Relaxed point defects in MgZnSeS (P3m1)

Each is one defect in a periodic cell, named by the atoms that it adds and removes. Nearby atoms may have rearranged, and its site needn't be the most stable one. Unless it was free, the lattice is the bulk crystal's, which may come from another functional.

Ge in place of one Se atom (GeMg12S12Se11Zn12), relaxed in r2SCAN:
48
Lattice="8.0324 0 -6.5272 -4.0162 6.9562 -6.5272 4.0162 6.9562 6.5272" pbc="T T T"
Ge 4.014 6.978 -9.439
Se -0.063 6.931 -9.159
Se 6.074 3.445 -9.137
Se 6.058 10.514 -9.142
Mg 6.045 3.422 -6.553
Mg -0.039 6.951 -6.58
Mg 6.053 10.46 -6.563
S 4.017 2.305 -5.8
S -2.01 5.784 -5.783
S 1.968 5.762 -5.82
S 6.065 5.767 -5.82
S -0.013 9.259 -5.806
S 4.011 9.324 -5.823
S 8.037 9.275 -5.8
S 6.019 12.754 -5.783
S 8.035 2.278 -5.748
Mg 4.015 6.955 -5.529
Zn 4.037 2.282 -3.461
Zn 1.939 5.706 -3.456
Zn 6.143 5.788 -3.455
Zn -0.035 9.267 -3.469
Zn 8.061 9.323 -3.462
Zn 3.986 9.403 -3.46
Zn -2.02 5.8 -3.374
Zn 6.034 12.765 -3.373
Zn 8.054 2.35 -3.316
Se 4.017 6.968 -2.773
Se 2.017 3.432 -2.613
Se 5.992 3.525 -2.616
Se 0.045 6.958 -2.622
Se 8.072 6.997 -2.62
Se 6.015 10.401 -2.619
Se 1.963 10.452 -2.627
Mg 4.006 6.945 -0.105
Mg 0.017 6.972 -0.05
Mg 6.031 10.396 -0.05
Mg 1.979 3.45 -0.009
Mg 5.985 3.482 -0.045
Mg 8.04 6.94 -0.02
Mg 2.007 10.446 -0.03
S 2.017 5.793 0.691
S 5.998 5.803 0.69
S 4.01 9.247 0.682
Zn 2.034 5.838 3.036
Zn 5.982 5.806 3.037
Zn 4.027 9.267 3.027
Se 4.015 6.978 3.889
Mg 4.016 6.935 6.471

Ge in place of one Se atom (GeMg12S12Se11Zn12, charge +2), loosely relaxed in r2SCAN:
48
Lattice="8.0324 0 -6.5272 -4.0162 6.9562 -6.5272 4.0162 6.9562 6.5272" pbc="T T T"
Zn 1.875 6.215 -10.129
Ge 3.303 8.274 -9.932
Se 6.047 3.367 -9.081
Se -0.205 6.933 -9.145
Se 6.599 10.722 -8.797
Zn 4.85 9.234 -8.495
Mg -0.097 6.9 -6.58
Mg 1.922 10.34 -6.578
Mg 5.954 3.315 -6.472
Mg 8.014 6.849 -6.505
Mg 6.245 10.516 -6.166
S 4.109 9.259 -6.035
S 5.911 12.84 -5.87
S 3.875 2.276 -5.802
S -2.098 5.708 -5.797
S 1.898 5.747 -5.785
S 6.017 5.656 -5.831
S 8.151 9.145 -5.762
S -0.066 9.188 -5.788
S 7.924 2.136 -5.569
Mg 3.985 6.881 -5.566
Zn -1.584 5.45 -3.607
Zn 3.729 2.269 -3.47
Zn 6.136 5.633 -3.501
Zn 0.088 9.242 -3.496
Zn 8.068 9.232 -3.456
Zn 4.204 9.417 -3.473
Zn 1.902 5.737 -3.425
Se 4.056 6.962 -2.824
Se 6.161 10.689 -2.792
Se 5.861 3.277 -2.675
Se 2.133 10.378 -2.743
Se 8.008 6.908 -2.639
Se -0.058 6.968 -2.574
Se 1.872 3.486 -2.507
Mg 2.011 10.366 -0.151
Mg 5.995 10.44 -0.182
Mg 3.944 6.907 -0.112
Mg 7.884 6.934 -0.072
Mg 1.903 3.372 0.122
S 5.92 5.706 0.624
S 4.022 9.238 0.615
S 1.99 5.708 0.741
Zn 4.034 9.251 2.947
Zn 5.928 5.728 2.955
Zn 2.03 5.866 3.059
Se 4.041 7.005 3.842
Mg 3.948 6.894 6.399

Ge in place of one Se atom (GeMg12S12Se11Zn12, charge +4), relaxed in r2SCAN:
48
Lattice="8.0324 0 -6.5272 -4.0162 6.9562 -6.5272 4.0162 6.9562 6.5272" pbc="T T T"
Se -0.077 7.026 -9.231
Se 5.968 3.597 -9.104
Se 6.02 10.484 -9.121
Ge 5.369 6.119 -8.283
Mg 0.047 7.006 -6.696
Mg 6 10.45 -6.562
Mg 6.03 3.33 -6.465
Mg 1.969 10.43 -6.492
Mg 8.033 13.889 -6.501
Mg 8.087 6.998 -6.326
S -1.939 5.759 -6.007
S 5.957 5.771 -6.015
S 3.952 2.348 -5.849
S -0.025 9.241 -5.823
S 4.011 9.302 -5.813
S 8.003 9.33 -5.813
S 5.991 12.775 -5.848
S 8.049 2.279 -5.735
S 1.881 5.782 -5.675
Mg 3.915 6.978 -5.341
Zn -1.187 5.358 -3.997
Zn 5.537 12.561 -3.67
Zn 3.935 2.362 -3.552
Zn 7.996 2.911 -3.574
Zn -0.087 9.338 -3.548
Zn 7.924 9.393 -3.525
Zn 3.959 9.492 -3.486
Zn 1.89 5.707 -3.336
Zn 5.99 5.867 -2.85
Se 3.888 7.068 -2.662
Se 8.035 7.07 -2.679
Se 1.902 10.47 -2.705
Se 1.962 3.452 -2.569
Se 5.921 3.494 -2.597
Se 5.99 10.516 -2.571
Se -0.19 6.992 -2.503
Mg 1.969 10.378 -0.164
Mg 7.998 6.995 -0.063
Mg 2.009 3.457 0.002
Mg 3.975 6.985 0.041
Mg 5.948 10.456 0.023
S 2.01 5.766 0.745
S 5.995 5.821 0.665
S 3.941 9.3 0.757
Zn 5.928 5.847 3.006
Zn 2.024 5.835 3.068
Zn 4.086 9.195 3.054
Se 3.971 6.979 3.964

Ge in place of one Se atom (GeMg12S12Se11Zn12, charge +3, atomic moments summing to 0.5 μB), relaxed in r2SCAN:
48
Lattice="8.0324 0 -6.5272 -4.0162 6.9562 -6.5272 4.0162 6.9562 6.5272" pbc="T T T"
Se 6.035 3.322 -9.178
Se -0.048 6.975 -9.146
Se 6.034 10.457 -9.145
Ge 5.507 7.054 -8.249
Mg 5.973 3.449 -6.633
Mg -0.027 6.967 -6.563
Mg 5.989 10.418 -6.569
S 5.944 5.88 -6.156
S 3.993 2.329 -5.839
S 7.979 2.331 -5.81
S -2.031 5.808 -5.804
S -0.024 9.258 -5.809
S 8.007 9.326 -5.824
S 5.979 12.75 -5.833
S 1.901 5.762 -5.728
S 3.987 9.325 -5.749
Mg 3.919 6.974 -5.37
Zn 8.016 2.887 -3.639
Zn -1.837 5.477 -3.6
Zn 5.542 12.507 -3.643
Zn 3.949 2.286 -3.547
Zn 7.989 9.311 -3.53
Zn 0.007 9.35 -3.52
Zn 1.852 5.606 -3.419
Zn 3.991 9.443 -3.412
Zn 5.987 5.805 -2.944
Se 3.889 6.984 -2.699
Se 8.028 6.982 -2.692
Se 1.967 3.378 -2.603
Se 5.946 3.438 -2.613
Se 1.965 10.487 -2.623
Se 6.047 10.454 -2.575
Se -0.042 7.048 -2.517
Mg 8.008 6.985 -0.08
Mg 1.993 3.436 -0.036
Mg 5.985 3.473 0.018
Mg 3.991 6.952 -0.002
Mg 12.016 6.951 0
Mg 1.992 10.445 -0.048
Mg 5.986 10.422 0.014
Mg 0.102 7.006 0.142
S 2.032 5.739 0.736
S 6.012 5.811 0.677
S 3.977 9.257 0.69
Zn 5.969 5.825 3.021
Zn 4.026 9.174 3.002
Zn 2.053 5.812 3.06
Se 4.006 6.935 3.942

Ge in place of one Se atom (GeMg24S24Se23Zn24, charge -2), relaxed in r2SCAN:
96
Lattice="0 0 13.0543 12.0486 6.9562 0 0 13.9125 0" pbc="T T T"
Mg 12.047 6.959 0.542
S 4.018 2.324 0.741
S 9.94 5.741 0.666
S 2.013 5.82 0.712
S 5.998 5.796 0.711
S 4.028 9.258 0.711
S 8.025 9.277 0.742
S 12.043 9.392 0.673
S 2.104 12.697 0.674
S 6.044 12.749 0.721
S 10.032 12.778 0.722
S 8.012 16.217 0.723
S 12.045 16.229 0.742
Zn 3.984 2.301 3.104
Zn 2.017 5.803 3.066
Zn 6.022 5.807 3.063
Zn 10.158 5.865 3.066
Zn 12.042 9.155 3.075
Zn 4.014 9.267 3.064
Zn 8.066 9.265 3.106
Zn 1.901 12.823 3.079
Zn 6.032 12.762 3.079
Zn 10.031 12.763 3.08
Zn 8.036 16.235 3.081
Zn 12.045 16.267 3.106
Ge 0.004 0.008 3.886
Se 2.01 3.523 3.895
Se 6.016 3.482 3.894
Se 8.001 6.943 3.894
Se 0.001 6.96 3.895
Se 4.021 6.956 3.901
Se 2.043 10.41 3.896
Se 6.024 10.433 3.892
Se 10.035 10.485 3.907
Se 4.057 13.899 3.905
Se 8.032 13.924 3.911
Se 10.013 17.376 3.905
Mg 12.046 6.957 6.417
Mg 1.971 3.45 6.468
Mg 6.016 3.48 6.476
Mg 8.069 6.942 6.467
Mg 0 6.961 6.476
Mg 4.014 6.957 6.482
Mg 6.023 10.429 6.475
Mg 10.066 10.409 6.478
Mg 1.997 10.477 6.468
Mg 3.975 13.901 6.478
Mg 8.029 13.913 6.488
Mg 10.046 17.43 6.478
S 4.01 2.321 7.242
S 2.005 5.79 7.241
S 6.028 5.801 7.243
S -0.001 9.277 7.243
S 4.006 9.281 7.244
S 8.029 9.272 7.241
S 6.016 12.752 7.24
S 10.04 12.751 7.242
S 8.031 16.237 7.241
S 10.038 5.799 7.332
S 12.045 9.274 7.332
S 2.003 12.754 7.332
Zn 4.013 2.321 9.578
Zn 2.001 5.783 9.576
Zn 6.037 5.806 9.579
Zn 4.001 9.291 9.579
Zn 8.028 9.278 9.577
Zn 10.042 12.743 9.576
Zn 6.01 12.761 9.576
Zn 8.038 16.242 9.576
Zn 12.046 16.235 9.578
Zn 10.108 5.837 9.658
Zn 12.045 9.202 9.658
Zn 1.938 12.796 9.658
Se 2.02 3.48 10.429
Se 6.028 3.485 10.421
Se 4.012 6.96 10.401
Se 8.026 6.97 10.425
Se 1.999 10.427 10.427
Se 6.016 10.443 10.422
Se 10.024 10.44 10.429
Se 4.023 13.926 10.43
Se 8.032 13.915 10.411
Se 12.047 13.909 10.422
Se 10.042 17.379 10.429
Se 12.047 6.96 10.65
Mg 2.02 3.493 13.019
Mg 6.018 3.478 13.024
Mg 4.012 6.958 12.996
Mg 8.01 6.964 13.016
Mg 2.009 10.416 13.018
Mg 6.026 10.433 13.025
Mg 10.019 10.453 13.018
Mg 4.035 13.92 13.019
Mg 8.03 13.914 13.013
Mg 12.046 13.92 13.025
Mg 10.031 17.368 13.018

Ge in place of one Se atom (GeMg24S24Se23Zn24, charge -1, atomic moments summing to 0.5 μB), relaxed in r2SCAN:
96
Lattice="0 0 13.0543 12.0486 6.9562 0 0 13.9125 0" pbc="T T T"
Mg 1.998 3.476 0.007
Mg 8.044 6.949 0.009
Mg 2.012 10.442 0.001
Mg 10.051 10.432 0.007
Mg 4.011 13.907 0.002
Mg 10.038 17.405 0.009
Mg 0.004 13.912 0.086
S 2.01 5.808 0.739
S 6.016 5.794 0.738
S 4.025 9.269 0.738
S 2.039 12.736 0.748
S 6.035 12.75 0.735
S 10.04 12.765 0.737
S 8.024 16.227 0.737
S 0 2.348 0.754
S 4.013 2.318 0.755
S 10.02 5.785 0.764
S 0 9.282 0.755
S 8.037 9.273 0.756
Zn 3.997 2.308 3.109
Zn 2.015 5.824 3.086
Zn 6.006 5.794 3.083
Zn 0.003 9.308 3.108
Zn 4.035 9.263 3.086
Zn 8.061 9.264 3.109
Zn 6.048 12.751 3.082
Zn 10.036 12.78 3.083
Zn 8.019 16.222 3.082
Zn 0.005 2.284 3.179
Zn 10.08 5.822 3.193
Zn 1.97 12.777 3.168
Ge 0.01 0.008 3.804
Se 2.032 3.538 3.927
Se 6.018 3.477 3.919
Se 7.977 6.948 3.929
Se 0.001 6.97 3.917
Se 4.021 6.958 3.929
Se 2.051 10.392 3.925
Se 6.036 10.433 3.915
Se 10.023 10.498 3.926
Se 4.077 13.904 3.922
Se 8.033 13.921 3.927
Se 10.006 17.35 3.929
Mg 2.004 3.48 6.499
Mg 6.018 3.477 6.506
Mg 4.013 6.958 6.513
Mg 8.027 6.955 6.501
Mg 12.033 6.959 6.517
Mg 2.008 10.439 6.496
Mg 6.027 10.432 6.502
Mg 10.04 10.438 6.497
Mg 4.011 13.911 6.493
Mg 8.03 13.913 6.512
Mg 12.047 13.918 6.503
Mg 10.035 17.39 6.501
S 4.012 2.318 7.275
S 2.002 5.801 7.28
S 6.019 5.794 7.28
S 10.027 5.792 7.292
S 4.018 9.279 7.277
S 8.033 9.275 7.277
S 12.045 9.282 7.288
S 6.021 12.75 7.275
S 2.003 12.755 7.284
S 10.042 12.758 7.28
S 8.024 16.232 7.281
S 12.047 16.235 7.274
Zn -0.001 2.306 9.63
Zn 4.014 2.32 9.616
Zn 2.001 5.796 9.62
Zn 6.028 5.797 9.619
Zn 10.05 5.804 9.633
Zn 0 9.282 9.614
Zn 4.018 9.282 9.617
Zn 8.036 9.275 9.617
Zn 1.993 12.763 9.626
Zn 6.019 12.752 9.615
Zn 10.047 12.753 9.62
Zn 8.03 16.237 9.621
Se 4.015 6.958 10.445
Se 8.032 13.913 10.444
Se 2.01 3.48 10.459
Se 6.021 3.48 10.456
Se 0.001 6.964 10.457
Se 8.031 6.959 10.46
Se 12.047 6.958 10.5
Se 2.009 10.436 10.454
Se 6.028 10.435 10.455
Se 10.041 10.437 10.459
Se 4.017 13.915 10.454
Se 10.04 17.39 10.46
Mg 4.017 6.957 13.038
Mg 8.034 13.913 13.037
Mg 6.015 3.474 13.051
Mg 0.001 6.969 13.052
Mg 6.034 10.429 13.051

Ge in place of one Se atom (GeMg24S24Se23Zn24, charge +1, atomic moments summing to 0.6 μB), relaxed in r2SCAN:
96
Lattice="0 0 13.0543 12.0486 6.9562 0 0 13.9125 0" pbc="T T T"
Mg 2.003 3.484 0.049
Mg 6.019 3.476 0.014
Mg 4.019 6.95 0.016
Mg 8.019 6.971 0.025
Mg 2.016 10.407 0.009
Mg 6.025 10.442 0.013
Mg 10.037 10.443 0.043
Mg 4.03 13.919 0.028
Mg 8.028 13.921 0.015
Mg 12.047 13.913 0.017
Mg 10.045 17.376 0.021
S 10.082 5.822 0.734
S 1.992 12.748 0.717
S 4.011 2.321 0.775
S 2.005 5.804 0.776
S 6.031 5.791 0.771
S 12.041 9.239 0.777
S 0.001 9.276 0.769
S 4.027 9.271 0.766
S 8.03 9.281 0.772
S 6.026 12.756 0.776
S 10.035 12.765 0.772
S 8.032 16.242 0.775
Zn 3.989 2.31 3.109
Zn 2.008 5.833 3.11
Zn 6.014 5.78 3.104
Zn 4.055 9.24 3.097
Zn 0.001 9.251 3.1
Zn 8.017 9.302 3.102
Zn 2.008 12.602 3.087
Zn 6.014 12.756 3.111
Zn 10.008 12.821 3.103
Zn 7.991 16.232 3.107
Zn 9.92 19.601 3.06
Zn 11.969 9.407 3.193
Ge 0.042 0.081 3.495
Se 2.007 3.522 3.942
Se 8.044 6.969 3.941
Se 2.032 10.344 3.947
Se 3.967 13.887 3.923
Se 10.032 17.358 3.948
Se 5.998 3.476 3.953
Se 4.034 6.949 3.957
Se 6.017 10.44 3.952
Se 9.965 10.53 3.958
Se 8 13.937 3.957
Se 12.037 13.917 3.957
Mg 2.03 3.507 6.524
Mg 6.018 3.487 6.543
Mg 4.01 6.963 6.544
Mg 8.003 6.979 6.535
Mg 2.006 10.406 6.533
Mg 6.012 10.448 6.54
Mg 9.997 10.47 6.538
Mg 4.029 13.937 6.512
Mg 8.021 13.924 6.547
Mg 12.041 13.914 6.544
Mg 10.037 17.367 6.539
S 4.009 2.326 7.298
S 2.002 5.809 7.301
S 6.018 5.804 7.295
S 9.998 5.783 7.28
S 4.017 9.28 7.3
S 8.019 9.284 7.297
S 12.037 9.344 7.285
S 2.037 12.738 7.275
S 6.013 12.764 7.296
S 10.028 12.773 7.307
S 8.024 16.242 7.299
S 12.043 16.236 7.297
Mg 12.042 6.977 7.595
Zn 4.016 2.335 9.634
Zn 9.91 5.735 9.642
Zn 2 5.821 9.636
Zn 5.998 5.8 9.634
Zn -0.001 9.262 9.631
Zn 4.033 9.271 9.634
Zn 8.017 9.293 9.63
Zn 12.041 9.438 9.646
Zn 2.126 12.694 9.64
Zn 6.034 12.759 9.634
Zn 10.024 12.783 9.641
Zn 8.009 16.236 9.633
Se 12.043 6.97 10.318
Se 2.023 3.506 10.503
Se 6.015 3.49 10.479
Se 4.012 6.962 10.483
Se 8.002 6.977 10.49
Se 2.01 10.415 10.476
Se 6.022 10.447 10.478
Se 10.013 10.461 10.502
Se 4.034 13.931 10.488
Se 8.023 13.93 10.482
Se 12.039 13.917 10.484
Se 10.037 17.374 10.485
Mg 0.025 13.925 12.937

Ag in place of one Mg atom (AgMg11S12Se12Zn12, charge -1), loosely relaxed in r2SCAN:
48
Lattice="8.0324 0 -6.5272 -4.0162 6.9562 -6.5272 4.0162 6.9562 6.5272" pbc="T T T"
Se 6.032 3.47 -9.102
Se -0.005 6.966 -9.101
Se 4.03 6.96 -9.118
Se 6.038 10.447 -9.102
Mg 2.003 3.484 -6.525
Mg 6.036 3.461 -6.508
Mg -0.021 6.944 -6.508
Mg 8.021 6.943 -6.522
Mg 4.012 6.953 -6.544
Mg 2.015 10.427 -6.521
Mg 6.024 10.448 -6.508
S 4.003 2.317 -5.767
S 2.015 5.8 -5.762
S 6.006 5.797 -5.763
S 0.003 9.277 -5.771
S 4.015 9.258 -5.762
S 8.032 9.26 -5.77
S 8.032 2.402 -5.73
S -1.94 5.749 -5.735
S 5.946 12.708 -5.733
Zn 4.021 2.319 -3.422
Zn 8.055 2.332 -3.441
Zn -1.993 5.784 -3.446
Zn 2.007 5.803 -3.419
Zn 6.033 5.796 -3.42
Zn 0.001 9.291 -3.427
Zn 4.026 9.286 -3.42
Zn 8.049 9.276 -3.425
Zn 6.023 12.776 -3.445
Se 2.001 3.476 -2.61
Se 6.025 3.48 -2.577
Se 8.049 6.948 -2.608
Se 0.007 6.972 -2.579
Se 4.021 6.96 -2.592
Se 6.038 10.44 -2.584
Se 2.015 10.454 -2.609
Mg 1.989 3.454 -0.009
Mg 8.055 6.948 -0.008
Mg 4.013 6.952 0.007
Mg 1.996 10.455 -0.009
S 2.003 5.785 0.717
S 6.028 5.794 0.714
S 4.008 9.276 0.715
Zn 2.04 5.796 3.06
Zn 6.027 5.827 3.057
Zn 4.007 9.257 3.058
Se 4.024 6.957 3.812
Ag 4.011 6.959 6.463

Ag in place of one Mg atom (AgMg11S12Se12Zn12, charge +1, atomic moments summing to 1.4 μB), loosely relaxed in r2SCAN:
48
Lattice="8.0324 0 -6.5272 -4.0162 6.9562 -6.5272 4.0162 6.9562 6.5272" pbc="T T T"
Se 6.009 3.489 -9.131
Se 0.004 6.968 -9.132
Se 4.022 6.972 -9.114
Se 6.019 10.423 -9.132
Mg 2.012 3.49 -6.516
Mg 6.013 3.503 -6.519
Mg 0.029 6.97 -6.531
Mg 4.027 6.965 -6.512
Mg 8.029 6.95 -6.522
Mg 2.019 10.431 -6.519
Mg 6.044 10.428 -6.53
S 4.012 2.335 -5.768
S 8.012 2.375 -5.761
S -1.94 5.75 -5.792
S 2.02 5.802 -5.766
S 6.025 5.81 -5.76
S 0.012 9.278 -5.766
S 4.029 9.284 -5.774
S 8.039 9.262 -5.769
S 5.996 12.742 -5.763
Zn 7.989 2.329 -3.452
Zn -2.037 5.807 -3.469
Zn 4.005 2.334 -3.435
Zn 1.998 5.798 -3.438
Zn 6.011 5.788 -3.431
Zn -0.001 9.265 -3.438
Zn 4.019 9.269 -3.449
Zn 8.017 9.263 -3.435
Zn 6.032 12.776 -3.439
Se 2.008 3.488 -2.577
Se 6.011 3.485 -2.577
Se -0.012 6.951 -2.602
Se 4.013 6.963 -2.598
Se 8.03 6.954 -2.588
Se 2.017 10.415 -2.586
Se 6.021 10.451 -2.599
Mg 2.014 3.47 0.02
Mg 4.033 6.943 -0.016
Mg 8.036 6.986 0.005
Mg 2.024 10.395 0.009
S 6.038 5.796 0.748
S 2.021 5.804 0.753
S 4.039 9.244 0.775
Zn 6.067 5.75 3.068
Zn 1.963 5.768 3.075
Zn 4.01 9.319 3.107
Se 4.04 6.931 3.868
Ag 4.038 6.949 6.479

Ag in place of one Mg atom (AgMg11S12Se12Zn12, charge +3), loosely relaxed in r2SCAN:
48
Lattice="8.0324 0 -6.5272 -4.0162 6.9562 -6.5272 4.0162 6.9562 6.5272" pbc="T T T"
Zn 4.022 9.162 -9.542
Se 5.895 3.501 -9.156
Se 3.966 6.832 -9.181
Se 6.051 10.392 -9.164
Se -0.003 6.944 -9.139
Mg 5.933 3.486 -6.611
Mg 4.01 6.867 -6.568
Mg 0.034 6.989 -6.566
Mg 2.064 10.391 -6.612
Mg 7.969 6.985 -6.541
Mg 5.977 10.392 -6.533
S 8.106 2.351 -6.102
Ag 7.994 13.41 -6.113
S 3.969 2.327 -5.82
S -1.825 5.7 -5.796
S 1.99 5.762 -5.783
S 6.022 5.755 -5.798
S 4.003 9.174 -5.819
S 0.076 9.279 -5.795
S 8.01 9.293 -5.84
S 5.754 12.667 -5.813
Zn 2.486 12.394 -3.626
Zn 4.075 2.23 -3.543
Zn -0.112 2.717 -3.512
Zn 9.485 5.554 -3.53
Zn -2.005 5.794 -3.499
Zn 5.959 5.79 -3.495
Zn 1.924 6.094 -3.541
Zn 0.055 9.238 -3.496
Zn 4.028 9.158 -3.489
Zn 7.943 9.29 -3.549
Zn 5.954 12.654 -3.512
Se 6.023 3.449 -2.693
Se -0.073 6.968 -2.586
Se 7.905 7.013 -2.604
Se 2.033 10.33 -2.581
Se 5.963 10.379 -2.622
Se 2.065 3.42 -2.5
Se 3.972 6.855 -2.545
Se 0.98 1.369 -1.373
Mg 7.91 6.994 -0.041
Mg 2.031 10.368 0.003
Mg 5.989 10.425 -0.048
Mg 4.007 6.947 0.052
Mg 2.184 3.629 0.174
S 5.977 5.731 0.736
S 1.966 5.905 0.826
S 4.046 9.23 0.818

Ag in place of one Mg atom (AgMg11S12Se12Zn12, atomic moments summing to 0.7 μB), loosely relaxed in r2SCAN:
48
Lattice="8.0324 0 -6.5272 -4.0162 6.9562 -6.5272 4.0162 6.9562 6.5272" pbc="T T T"
Se 6.024 3.485 -9.125
Se 0.003 6.966 -9.11
Se 4.004 6.967 -9.114
Se 6.017 10.425 -9.123
Mg 2.008 3.482 -6.516
Mg 6.005 3.498 -6.525
Mg 8.026 6.941 -6.528
Mg -0.013 6.962 -6.525
Mg 4.01 6.963 -6.525
Mg 2.015 10.423 -6.526
Mg 6.028 10.437 -6.512
S 4.011 2.324 -5.76
S 8.015 2.404 -5.782
S -1.964 5.733 -5.78
S 2.002 5.803 -5.771
S 6.013 5.811 -5.758
S 0 9.28 -5.767
S 4.017 9.271 -5.762
S 8.029 9.252 -5.767
S 5.996 12.716 -5.718
Zn 8.006 2.312 -3.473
Zn -2.055 5.796 -3.461
Zn 4.019 2.326 -3.423
Zn 2.005 5.813 -3.436
Zn 6.031 5.795 -3.42
Zn -0.002 9.275 -3.429
Zn 4.029 9.274 -3.426
Zn 8.04 9.269 -3.424
Zn 6.009 12.737 -3.418
Se 2.017 3.501 -2.596
Se 6.025 3.481 -2.586
Se -0.021 6.95 -2.608
Se 4.018 6.957 -2.595
Se 8.049 6.952 -2.583
Se 2.013 10.434 -2.607
Se 6.032 10.423 -2.575
Mg 2.007 3.483 -0.002
Mg 4.036 6.954 -0.01
Mg 8.072 6.961 0.016
Mg 1.999 10.4 -0.016
S 6.044 5.792 0.722
S 4.019 9.267 0.746
S 2.026 5.812 0.765
Zn 6.069 5.786 3.049
Zn 2.008 5.782 3.108
Zn 4.028 9.316 3.082
Se 4.074 6.975 3.839
Ag 4.03 6.96 6.459

Ag in place of one Mg atom (AgMg11S12Se12Zn12, charge +2, atomic moments summing to 2.1 μB), loosely relaxed in r2SCAN:
48
Lattice="8.0324 0 -6.5272 -4.0162 6.9562 -6.5272 4.0162 6.9562 6.5272" pbc="T T T"
Se 6.009 3.485 -9.135
Se -0.007 6.969 -9.124
Se 4.009 6.958 -9.099
Se 6.03 10.416 -9.138
Mg 2.017 3.493 -6.515
Mg 6.015 3.481 -6.522
Mg 0.047 6.986 -6.519
Mg 4.034 6.96 -6.492
Mg 8.038 6.958 -6.508
Mg 2.021 10.437 -6.52
Mg 6.036 10.421 -6.536
S 4.015 2.328 -5.779
S 8.047 2.344 -5.759
S 2.024 5.8 -5.771
S 6.041 5.789 -5.766
S 0.026 9.283 -5.761
S 4.025 9.283 -5.778
S 8.038 9.274 -5.776
S 5.992 12.737 -5.77
S -1.948 5.802 -5.745
Zn 3.977 2.316 -3.461
Zn 8.003 2.308 -3.45
Zn 1.99 5.781 -3.456
Zn 5.999 5.775 -3.452
Zn 4.019 9.259 -3.467
Zn 7.992 9.262 -3.458
Zn 6.014 12.778 -3.451
Zn -2.028 5.82 -3.43
Zn 0.01 9.254 -3.441
Se 2.015 3.492 -2.571
Se 5.999 3.471 -2.597
Se 0.011 6.952 -2.585
Se 4.011 6.96 -2.599
Se 8.03 6.958 -2.594
Se 2.024 10.422 -2.578
Se 6.02 10.458 -2.602
Mg 2.046 3.483 0.025
Mg 4.026 6.963 -0.007
Mg 8.024 6.98 0.005
Mg 2.011 10.425 0.021
Ag 0.022 13.881 -0.041
S 2.025 5.808 0.756
S 6.023 5.801 0.755
S 4.03 9.273 0.77
Zn 6.066 5.742 3.064
Zn 1.959 5.763 3.069
Zn 4.011 9.327 3.092
Se 4.02 6.961 3.874

As in place of one Se atom (AsMg12S12Se11Zn12, charge +1), relaxed in r2SCAN:
48
Lattice="8.0324 0 -6.5272 -4.0162 6.9562 -6.5272 4.0162 6.9562 6.5272" pbc="T T T"
Se 5.982 3.571 -9.202
Se -0.008 6.974 -9.134
As 4.524 7.449 -8.993
Se 5.827 9.648 -9.022
Mg 5.942 3.55 -6.64
Mg 2.003 3.484 -6.48
Mg 0.058 6.941 -6.518
Mg -3.989 6.959 -6.483
Mg 5.984 10.3 -6.506
Mg 1.978 10.43 -6.504
Mg 4.083 7.062 -6.44
S 7.937 2.362 -5.935
S 6.034 12.686 -5.853
S 4.019 2.316 -5.786
S -1.971 5.813 -5.811
S 2.091 5.806 -5.811
S 6.055 5.81 -5.762
S 8.034 9.238 -5.768
S -0.011 9.251 -5.748
S 3.954 9.341 -5.631
Zn 7.589 2.29 -3.7
Zn 5.637 12.539 -3.625
Zn 3.99 2.35 -3.461
Zn 2.17 5.737 -3.482
Zn 6.042 5.845 -3.46
Zn -1.913 5.925 -3.474
Zn 8.014 9.323 -3.454
Zn 0.051 9.088 -3.419
Zn 3.928 9.298 -3.32
Se 2.023 3.466 -2.573
Se 5.924 3.567 -2.577
Se 0.209 6.814 -2.603
Se 4.064 6.981 -2.568
Se 8.022 7.002 -2.567
Se 6.016 10.458 -2.553
Se 1.907 10.461 -2.544
Mg 0.014 6.934 -0.051
Mg 2.009 3.45 0.029
Mg 4.036 6.966 0
Mg 8.031 6.958 0.014
Mg 1.994 10.44 0.043
S 2.029 5.784 0.767
S 6.027 5.798 0.76
S 4.009 9.276 0.772
Zn 2.018 6.3 2.959
Zn 5.994 5.783 3.08
Zn 4.003 9.353 3.111
Se 4.045 6.998 3.964

As in place of one Se atom (AsMg12S12Se11Zn12, charge +3), loosely relaxed in r2SCAN:
48
Lattice="8.0324 0 -6.5272 -4.0162 6.9562 -6.5272 4.0162 6.9562 6.5272" pbc="T T T"
Se 6.039 3.253 -9.21
Se 6.047 10.488 -9.157
Se -0.051 7 -9.134
As 5.793 7.096 -8.339
Mg 5.982 3.396 -6.688
Mg 5.961 10.386 -6.59
Mg -0.05 6.952 -6.536
Mg 1.962 10.404 -6.492
Mg 7.997 13.883 -6.525
S 5.957 5.864 -6.34
Mg 8.152 7.035 -6.233
S 3.994 2.33 -5.841
S 7.976 2.313 -5.798
S -2.049 5.795 -5.754
S -0.036 9.247 -5.789
S 7.99 9.366 -5.792
S 5.962 12.73 -5.841
S 1.895 5.752 -5.746
S 3.976 9.298 -5.744
Mg 3.943 6.937 -5.426
Zn 5.509 12.519 -3.651
Zn 8.025 2.922 -3.64
Zn 3.939 2.302 -3.549
Zn -2.139 5.449 -3.532
Zn 1.748 5.6 -3.45
Zn 7.957 9.318 -3.505
Zn 0.056 9.422 -3.505
Zn 3.993 9.426 -3.415
Zn 5.959 5.794 -2.782
Se 3.864 6.966 -2.731
Se 8.009 6.968 -2.723
Se 1.952 3.384 -2.612
Se 5.947 3.42 -2.598
Se 2.015 10.544 -2.616
Se 6.031 10.473 -2.573
Se 0.15 7.2 -2.364
Mg 8.017 6.989 -0.098
Mg 1.983 3.421 -0.039
Mg 3.97 6.94 -0.038
Mg 5.98 10.412 0.008
Mg 1.987 10.451 -0.036
S 6.01 5.81 0.634
S 3.974 9.238 0.66
S 2.042 5.718 0.753
Zn 5.997 5.849 2.985
Zn 4.038 9.152 2.965
Zn 2.077 5.819 3.068
Se 4.031 6.93 3.94
